Relaxed structures from a DFT study of Ni on Ga's site at the threading mixed (a+c) dislocation in GaN (P63mc)

They can include metastable forms and reference structures, such as a clean host or a free molecule. Learned potentials proposed many of the starting structures, and made any amorphous part.

The defect in the dipole's cell (Ga335N336Ni, charge -1, net moment 2 μB), relaxed in r2SCAN:
672
Lattice="19.2073 -19.3712 2.4399 18.9034 19.3712 -3.2153 0 0 10.3674" pbc="T T T"
N 16.954 11.996 -1.867
N 21.71 9.215 -1.771
N 20.17 11.985 -1.756
N 23.337 11.995 -1.791
N 15.481 14.844 -1.812
N 18.729 14.769 -1.659
Ga 13.676 10.172 -1.552
N 21.922 14.763 -1.636
Ga 28.057 7.433 -1.499
Ga 26.456 10.156 -1.369
N 20.632 17.536 -1.433
N 17.457 17.57 -1.445
Ga 16.893 10.122 -1.274
Ga 15.337 12.952 -1.319
Ga 24.921 7.422 -1.194
Ga 23.303 10.158 -1.176
Ga 24.94 12.913 -1.184
Ga 26.637 4.714 -1.114
Ga 18.55 7.352 -1.136
Ga 21.763 7.388 -1.079
Ga 20.116 10.134 -1.146
Ga 18.573 12.9 -1.128
Ga 21.775 12.907 -1.088
Ga 17.154 15.701 -1.002
Ga 20.343 4.614 -0.904
Ga 23.522 4.646 -0.928
Ga 20.359 15.673 -0.939
Ga 28.604 2.091 -0.774
Ga 25.471 1.912 -0.681
Ga 19.082 18.453 -0.717
Ga 35.329 0.986 -0.639
Ga 32.186 1.298 -0.607
Ga 19.148 1.823 -0.614
Ga 22.311 1.865 -0.621
Ga 30.317 -0.504 -0.472
N 32.573 4.817 -0.444
Ga 21.066 -0.927 -0.286
Ga 24.228 -0.888 -0.311
Ga 27.37 -0.805 -0.325
N 7.078 4.642 -0.28
Ga 12.851 0.537 -0.119
Ga 34.134 3.808 -0.148
N 10.351 4.576 -0.11
N 8.86 7.398 -0.062
Ga 26.218 -3.628 0.03
Ga 9.883 0.841 0.033
Ga 3.566 0.92 0.048
Ga 6.732 0.912 0.039
N 31.304 -4.389 0.115
N 10.521 10.21 0.099
Ga 29.492 -3.535 0.247
N 12.117 7.328 0.221
Ga 16.794 -3.801 0.32
Ga 5.441 3.697 0.261
Ga 8.652 3.665 0.332
N 29.57 4.798 0.3
Ga 28.024 -6.371 0.361
N 13.708 4.415 0.402
N 27.985 7.473 0.438
N 13.72 10.184 0.421
Ga 7.208 6.47 0.453
Ga 11.925 3.578 0.56
Ni 31.223 3.95 0.636
Ga 10.427 6.415 0.641
N 15.328 7.286 0.593
N 26.405 10.185 0.575
N 15.374 12.969 0.649
Ga 31.271 -6.28 0.723
N 12.201 -4.774 0.723
N 16.916 10.125 0.691
Ga 15.397 -6.592 0.829
N 26.597 4.691 0.825
N 18.566 7.332 0.827
N 24.894 7.419 0.751
N 20.115 10.136 0.812
N 23.278 10.168 0.774
N 18.572 12.917 0.832
N 24.894 12.947 0.765
N 10.64 -7.438 0.881
N 17.134 4.507 0.935
Ga 29.621 6.576 0.878
N 21.762 7.375 0.875
Ga 12.079 9.21 0.866
N 21.75 12.929 0.866
N 33.485 -1.651 1.002
N 23.528 4.621 1.023
Ga 13.671 6.292 1.018
N 17.133 15.726 0.959
N 20.325 15.704 1.018
N 20.367 4.582 1.056
Ga 28.021 9.269 1.06
Ga 13.69 12.064 1.07
N 7.55 -7.39 1.237
Ga 13.844 -4.072 1.184
Ga 33.133 -3.524 1.247
N 28.647 2.005 1.168
Ga 15.274 9.179 1.19
N 19.044 18.494 1.237
Ga 12.274 -6.589 1.331
N 9.224 -4.666 1.267
N 35.371 1.026 1.319
N 32.264 1.319 1.332
N 19.173 1.779 1.346
N 22.338 1.832 1.336
N 25.501 1.87 1.277
Ga 26.514 6.531 1.318
Ga 24.882 9.248 1.344
Ga 16.931 11.985 1.35
N 30.295 -0.53 1.437
N 16.017 1.634 1.362
Ga 28.229 3.848 1.398
Ga 16.953 6.404 1.409
Ga 18.509 9.202 1.407
Ga 23.34 11.992 1.442
Ga 15.445 14.803 1.398
Ga 10.692 -9.246 1.497
N 6.159 -4.608 1.496
Ga 23.378 6.478 1.526
Ga 21.718 9.226 1.459
Ga 20.156 11.978 1.47
N 11.204 -1.986 1.566
N 24.249 -0.927 1.644
N 27.378 -0.857 1.623
Ga 15.625 3.505 1.605
Ga 20.193 6.452 1.555
Ga 18.701 14.747 1.562
Ga 21.902 14.747 1.593
N 8.059 -1.85 1.684
N 14.771 -1.361 1.712
N 17.91 -1.059 1.731
N 21.087 -0.967 1.672
Ga 35.139 -0.852 1.736
Ga 25.153 3.732 1.692
Ga 9.164 -6.507 1.779
Ga 10.83 -3.825 1.849
N 4.897 -1.832 1.759
N 12.835 0.566 1.81
Ga 18.82 3.652 1.754
Ga 22.007 3.698 1.778
N 34.129 3.866 1.79
Ga 17.428 17.538 1.778
Ga 20.6 17.514 1.794
Ga 32.096 -0.565 1.889
N 19.877 -3.752 2.026
N 23.036 -3.714 1.952
N 26.245 -3.675 1.992
N 3.596 0.943 2.003
N 6.758 0.94 1.994
N 9.898 0.882 1.985
Ga 27.179 1.037 1.996
Ga 30.42 1.655 2.049
N 23.069 -14.724 2.12
Ga 7.766 -3.71 2.134
Ga 17.677 0.827 2.113
Ga 20.815 0.909 2.088
Ga 23.982 0.951 2.056
Ga 33.862 2.013 2.11
N 19.9 -14.72 2.183
N 21.623 -6.488 2.192
N 24.817 -6.459 2.175
N 29.52 -3.564 2.2
N 5.468 3.721 2.219
N 21.628 -11.98 2.266
N 24.827 -11.968 2.251
N 23.268 -9.225 2.261
N 26.486 -9.196 2.321
N 28.057 -6.397 2.327
N 16.773 -3.881 2.257
Ga 4.63 -3.692 2.253
Ga 14.656 0.576 2.258
N 8.684 3.699 2.295
N 16.785 -14.656 2.364
N 18.47 -11.967 2.421
N 20.091 -9.246 2.356
N 18.473 -6.538 2.372
Ga 19.562 -1.886 2.447
Ga 22.726 -1.84 2.393
Ga 25.892 -1.788 2.388
Ga 29.068 -1.651 2.359
Ga 12.885 -1.41 2.412
Ga 9.708 -1.005 2.387
N 7.231 6.489 2.414
Ga 19.605 -18.449 2.518
Ga 16.397 -2.035 2.539
Ga 3.346 -0.923 2.486
Ga 6.521 -0.931 2.451
N 11.959 3.596 2.518
N 30.972 3.713 2.496
N 16.933 -9.253 2.611
N 10.463 6.432 2.608
Ga 21.471 -15.682 2.719
N 15.323 -11.928 2.732
N 31.339 -6.29 2.701
Ga 21.496 -4.623 2.694
Ga 24.675 -4.582 2.673
Ga 11.565 1.699 2.718
Ga 2.044 1.848 2.728
Ga 8.385 1.818 2.726
Ga 5.212 1.851 2.709
Ga 18.327 -15.672 2.825
Ga 23.219 -12.907 2.85
Ga 23.238 -7.371 2.846
N 15.338 -6.556 2.768
Ga 27.934 -4.49 2.802
Ga 32.587 4.652 2.764
N 29.533 6.54 2.823
N 12.116 9.201 2.839
Ga 20.054 -12.919 2.933
Ga 21.693 -10.154 2.935
Ga 24.873 -10.124 2.911
Ga 26.444 -7.324 2.903
Ga 18.39 -4.685 2.861
Ga 7.097 4.615 2.941
Ga 28.084 -10.11 3.037
N 13.781 -9.233 3.002
Ga 20.087 -7.412 2.95
N 13.726 -3.776 3
N 13.734 6.302 2.996
N 27.965 9.244 3.003
N 13.715 12.071 3.044
Ga 18.545 -10.165 3.11
Ga 29.678 -7.267 3.138
Ga 10.358 4.533 3.102
Ga 16.92 -12.885 3.155
N 12.192 -11.88 3.183
Ga 16.965 -7.442 3.231
N 33.113 -3.533 3.199
Ga 8.849 7.382 3.154
N 15.305 9.175 3.162
N 12.211 -6.524 3.27
Ga 15.317 -4.72 3.328
Ga 31.344 -4.411 3.345
N 28.074 3.732 3.348
N 26.443 6.488 3.265
N 24.849 9.234 3.292
Ga 10.488 10.2 3.31
N 16.953 11.997 3.317
Ga 15.403 -10.15 3.434
N 10.632 -9.2 3.437
N 16.977 6.382 3.375
Ga 12.078 7.304 3.431
N 18.523 9.197 3.368
N 21.709 9.216 3.412
N 20.169 11.986 3.428
N 23.336 11.996 3.393
N 15.481 14.844 3.371
N 15.542 3.522 3.536
Ga 29.679 4.74 3.504
N 20.179 6.428 3.512
N 23.336 6.448 3.477
N 18.729 14.769 3.525
N 21.922 14.763 3.548
Ga 13.799 -12.835 3.561
N 25.065 3.677 3.639
Ga 13.756 4.423 3.643
Ga 13.676 10.172 3.631
Ga 13.837 -7.446 3.665
N 9.102 -6.46 3.722
N 35.109 -0.814 3.689
N 18.769 3.621 3.711
N 21.947 3.654 3.732
Ga 28.044 7.445 3.679
N 17.456 17.572 3.738
N 10.734 -3.737 3.785
N 32.081 -0.566 3.826
Ga 15.294 7.295 3.804
Ga 26.452 10.161 3.814
N 20.631 17.536 3.751
Ga 12.261 -10.112 3.86
Ga 16.892 10.122 3.909
Ga 15.337 12.952 3.865
Ga 12.348 -4.728 3.969
N 20.757 0.86 4.041
N 23.91 0.894 4.012
N 27.09 0.969 3.957
N 30.298 1.371 3.981
Ga 18.549 7.353 4.047
Ga 24.916 7.423 3.988
Ga 20.115 10.134 4.038
Ga 23.301 10.159 4.008
Ga 24.939 12.915 4
Ga 10.706 -7.417 4.126
N 7.699 -3.659 4.08
N 17.625 0.788 4.063
N 33.847 2.091 4.059
Ga 17.088 4.558 4.149
Ga 26.62 4.714 4.067
Ga 21.76 7.389 4.104
Ga 18.573 12.901 4.056
Ga 21.774 12.908 4.096
N 4.579 -3.653 4.205
Ga 33.462 -1.72 4.218
N 14.619 0.551 4.192
Ga 17.154 15.702 4.182
Ga 20.359 15.673 4.245
N 22.67 -1.892 4.347
N 25.837 -1.849 4.344
N 28.978 -1.756 4.316
N 12.829 -1.328 4.348
N 9.649 -0.952 4.347
Ga 20.34 4.614 4.279
Ga 23.515 4.646 4.255
N 19.509 -1.939 4.402
N 3.298 -0.882 4.441
N 6.464 -0.884 4.407
Ga 28.591 2.096 4.4
N 19.635 -18.42 4.474
Ga 7.576 -7.388 4.477
Ga 9.253 -4.691 4.51
N 16.393 -2.113 4.49
Ga 35.336 0.98 4.548
Ga 25.469 1.911 4.499
Ga 19.082 18.454 4.467
N 21.445 -4.663 4.647
N 24.644 -4.618 4.633
Ga 32.211 1.264 4.57
Ga 15.991 1.712 4.584
Ga 19.147 1.822 4.57
Ga 22.31 1.865 4.562
N 21.492 -15.659 4.672
Ga 6.152 -4.623 4.731
Ga 30.314 -0.498 4.698
N 11.502 1.782 4.676
N 1.999 1.889 4.681
N 5.169 1.891 4.664
N 8.346 1.866 4.683
N 32.539 4.779 4.741
N 18.337 -15.64 4.776
N 23.231 -12.89 4.804
N 23.219 -7.386 4.801
N 18.315 -4.741 4.806
N 27.92 -4.543 4.773
Ga 11.151 -2.073 4.799
N 20.052 -12.9 4.883
N 21.682 -10.15 4.886
N 24.88 -10.121 4.87
N 20.045 -7.429 4.898
N 26.448 -7.341 4.867
Ga 8.027 -1.884 4.91
Ga 21.065 -0.928 4.898
Ga 24.227 -0.889 4.872
Ga 27.368 -0.806 4.857
N 7.078 4.642 4.903
N 28.108 -10.112 5.003
Ga 4.866 -1.854 4.987
Ga 14.739 -1.283 4.95
Ga 17.889 -0.998 4.953
Ga 34.145 3.798 5.02
N 16.902 -12.859 5.098
N 18.514 -10.161 5.055
N 29.713 -7.287 5.112
Ga 12.851 0.537 5.064
N 10.351 4.576 5.073
N 8.86 7.398 5.122
Ga 18.095 -17.503 5.233
N 16.899 -7.472 5.174
Ga 23.014 -3.678 5.179
Ga 26.217 -3.629 5.214
Ga 9.882 0.841 5.217
Ga 3.567 0.92 5.232
Ga 6.732 0.912 5.223
Ga 23.101 -14.751 5.349
N 15.203 -4.812 5.265
N 31.303 -4.389 5.295
Ga 19.864 -3.713 5.258
N 10.521 10.21 5.283
Ga 19.944 -14.755 5.417
N 15.351 -10.164 5.377
Ga 21.623 -6.463 5.423
Ga 24.801 -6.43 5.401
Ga 29.49 -3.538 5.428
Ga 5.441 3.697 5.445
N 29.536 4.805 5.446
N 12.116 7.328 5.405
N 13.742 -12.852 5.508
Ga 21.654 -11.991 5.498
Ga 24.835 -11.976 5.477
Ga 23.273 -9.215 5.491
Ga 26.473 -9.189 5.543
Ga 28.023 -6.371 5.545
Ga 16.794 -3.801 5.504
Ga 8.652 3.665 5.515
Ga 16.837 -14.706 5.603
Ga 20.115 -9.241 5.592
N 13.764 -7.479 5.606
Ga 18.493 -6.514 5.613
N 13.707 4.415 5.585
Ga 7.208 6.471 5.637
N 27.978 7.472 5.621
N 13.72 10.184 5.605
Ga 18.514 -11.99 5.658
Ga 11.925 3.578 5.744
N 12.197 -10.135 5.801
Ga 10.427 6.415 5.825
N 15.328 7.286 5.777
N 26.405 10.185 5.759
N 15.374 12.97 5.833
Ga 16.975 -9.275 5.852
Ga 31.271 -6.279 5.906
N 12.2 -4.773 5.907
Ga 31.18 4.082 5.859
N 24.891 7.419 5.934
N 16.916 10.125 5.875
N 24.894 12.947 5.949
Ga 15.377 -11.989 5.967
Ga 15.396 -6.592 6.013
N 26.595 4.691 6.01
N 18.566 7.332 6.011
Ga 12.079 9.211 6.05
N 20.115 10.136 5.995
N 23.278 10.168 5.958
N 18.572 12.918 6.016
N 21.75 12.929 6.049
N 10.639 -7.436 6.065
N 17.133 4.507 6.119
Ga 29.605 6.599 6.071
N 21.761 7.376 6.059
N 17.134 15.727 6.143
Ga 13.838 -9.276 6.245
N 33.486 -1.653 6.182
N 20.367 4.582 6.24
N 23.526 4.622 6.207
Ga 13.671 6.292 6.202
Ga 28.018 9.271 6.246
N 20.325 15.704 6.201
N 28.647 2.014 6.349
Ga 13.69 12.064 6.254
Ga 12.262 -11.94 6.426
N 7.548 -7.386 6.42
Ga 13.844 -4.071 6.368
Ga 33.133 -3.526 6.431
Ga 15.274 9.179 6.373
N 19.045 18.493 6.421
Ga 12.273 -6.589 6.514
N 9.224 -4.665 6.451
N 35.362 1.03 6.505
N 32.249 1.329 6.503
N 16.017 1.634 6.546
N 19.173 1.779 6.53
N 22.338 1.832 6.52
N 25.5 1.873 6.458
Ga 26.506 6.532 6.506
Ga 24.88 9.249 6.529
Ga 16.931 11.985 6.534
N 30.298 -0.529 6.62
Ga 28.208 3.847 6.609
Ga 16.952 6.404 6.592
Ga 18.509 9.202 6.59
Ga 21.718 9.226 6.642
Ga 23.34 11.992 6.626
Ga 15.445 14.805 6.583
Ga 10.69 -9.244 6.679
N 6.159 -4.607 6.679
N 11.204 -1.986 6.75
Ga 20.193 6.452 6.739
Ga 23.376 6.479 6.711
Ga 20.156 11.978 6.654
Ga 18.701 14.747 6.746
N 24.25 -0.926 6.827
N 27.381 -0.853 6.807
Ga 15.625 3.504 6.789
Ga 21.902 14.747 6.777
N 4.896 -1.832 6.942
N 8.059 -1.849 6.868
N 14.77 -1.362 6.896
N 17.909 -1.06 6.915
N 21.087 -0.967 6.855
Ga 35.14 -0.85 6.923
Ga 18.82 3.652 6.938
Ga 25.147 3.733 6.877
Ga 9.163 -6.506 6.962
Ga 10.83 -3.825 7.033
N 12.835 0.566 6.994
Ga 22.006 3.698 6.963
N 34.137 3.873 6.956
Ga 17.428 17.539 6.963
Ga 20.601 17.514 6.978
N 23.036 -3.713 7.135
Ga 32.112 -0.574 7.074
N 18.049 -17.456 7.187
N 19.876 -3.752 7.21
N 26.246 -3.673 7.176
N 3.595 0.943 7.187
N 6.757 0.94 7.177
N 9.898 0.882 7.169
Ga 23.981 0.951 7.24
Ga 27.17 1.039 7.183
Ga 30.374 1.507 7.214
N 23.068 -14.724 7.304
Ga 7.765 -3.709 7.318
Ga 17.678 0.827 7.297
Ga 20.815 0.909 7.272
Ga 33.848 2.025 7.298
N 19.898 -14.72 7.367
N 21.628 -11.979 7.449
N 24.827 -11.967 7.435
N 23.268 -9.224 7.445
N 21.623 -6.488 7.375
N 24.817 -6.458 7.359
N 16.772 -3.883 7.441
Ga 4.629 -3.691 7.437
N 29.519 -3.559 7.378
Ga 14.656 0.576 7.442
N 5.468 3.721 7.403
N 16.78 -14.653 7.546
N 20.091 -9.247 7.54
N 26.486 -9.195 7.505
N 28.058 -6.395 7.51
Ga 29.063 -1.655 7.548
N 8.684 3.699 7.478
N 18.471 -11.967 7.603
N 18.472 -6.539 7.556
Ga 19.563 -1.886 7.631
Ga 22.726 -1.84 7.576
Ga 25.893 -1.787 7.573
Ga 12.885 -1.408 7.595
Ga 9.707 -1.004 7.571
Ga 6.52 -0.931 7.634
N 7.232 6.489 7.598
Ga 19.606 -18.449 7.703
Ga 16.397 -2.036 7.723
Ga 3.346 -0.923 7.67
N 11.959 3.596 7.702
N 31.066 3.732 7.672
N 16.932 -9.257 7.794
N 10.463 6.432 7.792
Ga 21.47 -15.682 7.902
N 15.326 -11.936 7.911
N 31.339 -6.289 7.885
Ga 21.496 -4.623 7.878
Ga 24.675 -4.581 7.857
Ga 11.565 1.699 7.901
Ga 2.043 1.849 7.912
Ga 8.385 1.818 7.909
Ga 5.211 1.851 7.893
Ga 18.326 -15.672 8.008
Ga 23.219 -12.907 8.033
Ga 23.239 -7.37 8.03
N 15.337 -6.559 7.952
Ga 18.39 -4.686 8.044
Ga 27.935 -4.488 7.986
Ga 32.668 4.688 8.025
N 29.55 6.514 8.009
N 12.116 9.201 8.023
Ga 20.055 -12.919 8.117
Ga 21.694 -10.154 8.119
Ga 24.874 -10.124 8.095
Ga 20.087 -7.412 8.134
Ga 26.444 -7.323 8.087
Ga 7.097 4.615 8.125
Ga 28.084 -10.11 8.22
N 13.781 -9.238 8.185
N 13.726 -3.778 8.185
N 13.734 6.302 8.18
N 27.971 9.235 8.187
N 13.716 12.071 8.228
Ga 16.927 -12.885 8.342
Ga 18.546 -10.165 8.294
Ga 29.678 -7.266 8.322
Ga 10.359 4.533 8.286
Ga 8.849 7.382 8.338
N 15.306 9.175 8.346
N 12.19 -11.891 8.368
Ga 16.965 -7.444 8.414
N 33.114 -3.531 8.382
N 26.45 6.487 8.449
N 12.212 -6.526 8.454
Ga 15.317 -4.723 8.512
Ga 31.352 -4.413 8.534
N 28.111 3.744 8.543
N 24.851 9.232 8.475
Ga 10.488 10.2 8.494
Ga 15.405 -10.151 8.617
N 10.632 -9.204 8.62
N 16.978 6.381 8.559
Ga 12.078 7.304 8.615
N 18.524 9.196 8.552
Ga 13.816 -12.814 8.737
N 15.543 3.522 8.72
Ga 29.743 4.716 8.746
N 20.181 6.428 8.696
N 23.34 6.448 8.661
Ga 13.837 -7.449 8.849
N 25.077 3.679 8.822
Ga 13.757 4.423 8.827
N 9.103 -6.462 8.906
N 35.112 -0.812 8.874
N 18.771 3.622 8.895
N 21.952 3.655 8.916
Ga 12.261 -10.113 9.044
N 10.735 -3.738 8.969
N 32.085 -0.556 9.006
Ga 15.295 7.295 8.988
N 27.092 0.974 9.141
N 30.284 1.344 9.141
Ga 12.348 -4.73 9.152
N 17.626 0.789 9.247
N 20.758 0.86 9.225
N 23.912 0.896 9.196
N 33.84 2.096 9.244
Ga 10.706 -7.42 9.309
N 7.7 -3.659 9.264
Ga 17.089 4.558 9.333
N 4.579 -3.653 9.389
Ga 33.463 -1.709 9.41
N 14.619 0.551 9.375
N 22.671 -1.891 9.531
N 25.837 -1.847 9.527
N 28.977 -1.76 9.5
N 12.829 -1.328 9.531
N 9.649 -0.952 9.531
N 19.51 -1.939 9.585
N 3.299 -0.882 9.625
N 6.464 -0.884 9.59
N 19.633 -18.42 9.658
Ga 7.576 -7.388 9.661
Ga 9.254 -4.692 9.694
N 16.393 -2.113 9.673
N 21.446 -4.663 9.83
N 24.645 -4.617 9.817
Ga 15.991 1.712 9.768
N 5.17 1.891 9.848
N 21.493 -15.659 9.856
Ga 6.152 -4.623 9.915
N 11.502 1.782 9.86
N 1.999 1.889 9.865
N 8.346 1.866 9.866
N 18.341 -15.64 9.957
N 23.231 -12.89 9.988
N 23.22 -7.386 9.985
N 18.316 -4.74 9.989
N 27.922 -4.543 9.957
Ga 11.152 -2.073 9.983
N 20.053 -12.9 10.066
N 21.682 -10.15 10.07
N 24.88 -10.121 10.053
N 20.046 -7.429 10.081
N 26.448 -7.341 10.05
Ga 8.027 -1.884 10.094
Ga 14.739 -1.283 10.134
Ga 17.889 -0.998 10.136
N 18.516 -10.16 10.238
N 28.108 -10.112 10.186
Ga 4.867 -1.854 10.17
N 16.905 -12.857 10.283
N 29.713 -7.287 10.296
Ga 18.091 -17.502 10.417
N 16.901 -7.47 10.357
N 15.204 -4.812 10.449
Ga 19.865 -3.712 10.442
Ga 23.015 -3.677 10.362
Ga 23.101 -14.751 10.533
Ga 19.946 -14.755 10.601
N 15.355 -10.158 10.558
Ga 21.624 -6.462 10.607
Ga 24.802 -6.429 10.585
N 13.754 -12.837 10.672
Ga 21.655 -11.991 10.682
Ga 24.836 -11.976 10.661
Ga 23.274 -9.215 10.674
Ga 26.474 -9.188 10.727
Ga 16.844 -14.706 10.789
Ga 18.517 -11.988 10.844
Ga 20.116 -9.24 10.776
N 13.764 -7.479 10.789
Ga 18.495 -6.512 10.796
N 12.199 -10.137 10.983
Ga 16.979 -9.271 11.037
Ga 15.385 -11.977 11.159
Ga 13.84 -9.275 11.43
Ga 12.271 -11.942 11.614
N 18.048 -17.455 12.37
